Relaxed crystal structures

MnSeO4·H2O (C2/c), relaxed in r2SCAN+U:
{"group": "C2/c", "cell": {"a": 7.106, "b": 8.265, "c": 7.885, "beta": 116.14}, "sites": [["Mn", "4c", 0.25, 0.25, 0], ["H", "8f", 0.0834, 0.0411, 0.7076], ["Se", "4e", 0, 0.4136, 0.25], ["O", "4e", 0, 0.8886, 0.25], ["O", "8f", 0.0119, 0.3016, 0.0837], ["O", "8f", 0.2109, 0.4695, 0.8408]]}

MnO(OH) (Pnma), relaxed in r2SCAN+U:
{"group": "Pbnm", "cell": {"a": 4.565, "b": 10.766, "c": 2.882}, "sites": [["Mn", "4c", 0.0526, 0.8591, 0.25], ["O", "4c", 0.6984, 0.1868, 0.25], ["O", "4c", 0.1928, 0.0715, 0.25], ["H", "4c", 0.3968, 0.1064, 0.25]]}

Mn2O3(OH) (Pmc21), relaxed in r2SCAN+U:
{"group": "Pmc2_1", "cell": {"a": 2.87, "b": 4.473, "c": 10.156}, "sites": [["Mn", "2a", 0, 0.7632, 0.8564], ["Mn", "2b", 0.5, 0.7824, 0.1278], ["O", "2a", 0, 1.0246, 0.0533], ["O", "2a", 0, 0.547, 0.1841], ["O", "2b", 0.5, 0.5913, 0.9583], ["O", "2b", 0.5, -0.0222, 0.7769], ["H", "2a", 0, 0.2358, 0.0837]]}

Mn2O3(OH) (Pm), relaxed in r2SCAN+U:
{"group": "Pm", "cell": {"a": 5.018, "b": 2.875, "c": 4.391, "beta": 97.54}, "sites": [["Mn", "1a", 0, 0, 0], ["Mn", "1b", 0.5162, 0.5, 0.48], ["O", "1a", 0.3729, 0, 0.7165], ["O", "1a", 0.6391, 0, 0.2634], ["O", "1b", 0.8257, 0.5, 0.7664], ["O", "1b", 0.1825, 0.5, 0.2209], ["H", "1a", 0.4833, 0, 0.9263]]}

Mn2O3(OH) (P21), relaxed in r2SCAN+U:
{"group": "P2_1", "cell": {"a": 5.295, "b": 4.751, "c": 5.246, "beta": 112}, "sites": [["Mn", "2a", 0.7599, 0.01, 0.4949], ["Mn", "2a", 0.2491, 0, -0.005], ["O", "2a", 0.6332, 0.6571, 0.6256], ["O", "2a", 0.8697, 0.3489, 0.367], ["O", "2a", 0.3936, 0.3361, 0.863], ["O", "2a", 0.1052, 0.6733, 0.1439], ["H", "2a", 0.7193, 0.5291, 0.5275]]}

Mn3O4(OH)2 (C2), relaxed in r2SCAN+U:
{"group": "C2", "cell": {"a": 4.953, "b": 8.781, "c": 4.399, "beta": 88.62}, "sites": [["Mn", "2a", 0, 0, 0], ["Mn", "2b", 0, 0.3244, 0.5], ["Mn", "2b", 0, 0.6456, 0.5], ["O", "4c", 0.6602, -0.0119, 0.2815], ["O", "4c", 0.1866, 0.1737, 0.2568], ["O", "4c", 0.186, 0.8069, 0.2444], ["H", "4c", 0.2417, 0.7532, 0.0454]]}

Mn5O8(OH)2 (Cm), relaxed in r2SCAN+U:
{"group": "Cm", "cell": {"a": 5.013, "b": 13.865, "c": 4.385, "beta": 96.44}, "sites": [["Mn", "4b", 0.505, 0.1051, 0], ["Mn", "2a", 0.9926, 0, 0.5161], ["Mn", "4b", 0.9926, 0.2039, 0.5096], ["O", "2a", 0.6699, 0, 0.236], ["O", "2a", 0.3288, 0, 0.7728], ["O", "4b", 0.1243, 0.1011, 0.2678], ["O", "4b", 0.8724, 0.101, 0.743], ["O", "4b", 0.6605, 0.2046, 0.2712], ["O", "4b", 0.3316, 0.2045, 0.7412], ["H", "4b", 0.0153, 0.1006, 0.0542]]}

Mn2O3(OH) (Pc), relaxed in r2SCAN+U:
{"group": "Pc", "cell": {"a": 4.409, "b": 5.574, "c": 4.953, "beta": 87.96}, "sites": [["Mn", "2a", 0, 0.1612, 0.75], ["Mn", "2a", 0.5152, 0.3753, 0.2291], ["O", "2a", 0.2762, 0.1226, 0.4232], ["O", "2a", 0.764, 0.8898, 0.5781], ["O", "2a", 0.2828, 0.3817, 0.9095], ["O", "2a", 0.7408, 0.6021, 0.04], ["H", "2a", 0.4556, 0.0312, 0.489]]}

MnFeO3(OH) (Pc), relaxed in r2SCAN+U:
{"group": "Pc", "cell": {"a": 4.42, "b": 5.543, "c": 4.943, "beta": 89.64}, "sites": [["Fe", "2a", 0, 0.1672, 0.75], ["Mn", "2a", 0.5269, 0.3722, 0.2295], ["O", "2a", 0.2842, 0.1159, 0.406], ["O", "2a", 0.7701, 0.8813, 0.5831], ["O", "2a", 0.2985, 0.3888, 0.9125], ["O", "2a", 0.7535, 0.6057, 0.0516], ["H", "2a", 0.4599, 0.0228, 0.478]]}

Mn5O8(OH)2 (Cm), relaxed in PBE+U:
{"group": "Cm", "cell": {"a": 5.117, "b": 14.132, "c": 4.447, "beta": 97.01}, "sites": [["Mn", "4b", 0.505, 0.1053, 0], ["Mn", "2a", 0.994, 0, 0.5149], ["Mn", "4b", 0.9931, 0.2038, 0.5097], ["O", "2a", 0.6637, 0, 0.2398], ["O", "2a", 0.3351, 0, 0.7662], ["O", "4b", 0.122, 0.1013, 0.2679], ["O", "4b", 0.875, 0.101, 0.7435], ["O", "4b", 0.6599, 0.2055, 0.2707], ["O", "4b", 0.3332, 0.2057, 0.7437], ["H", "4b", 0.0139, 0.1013, 0.0527]]}
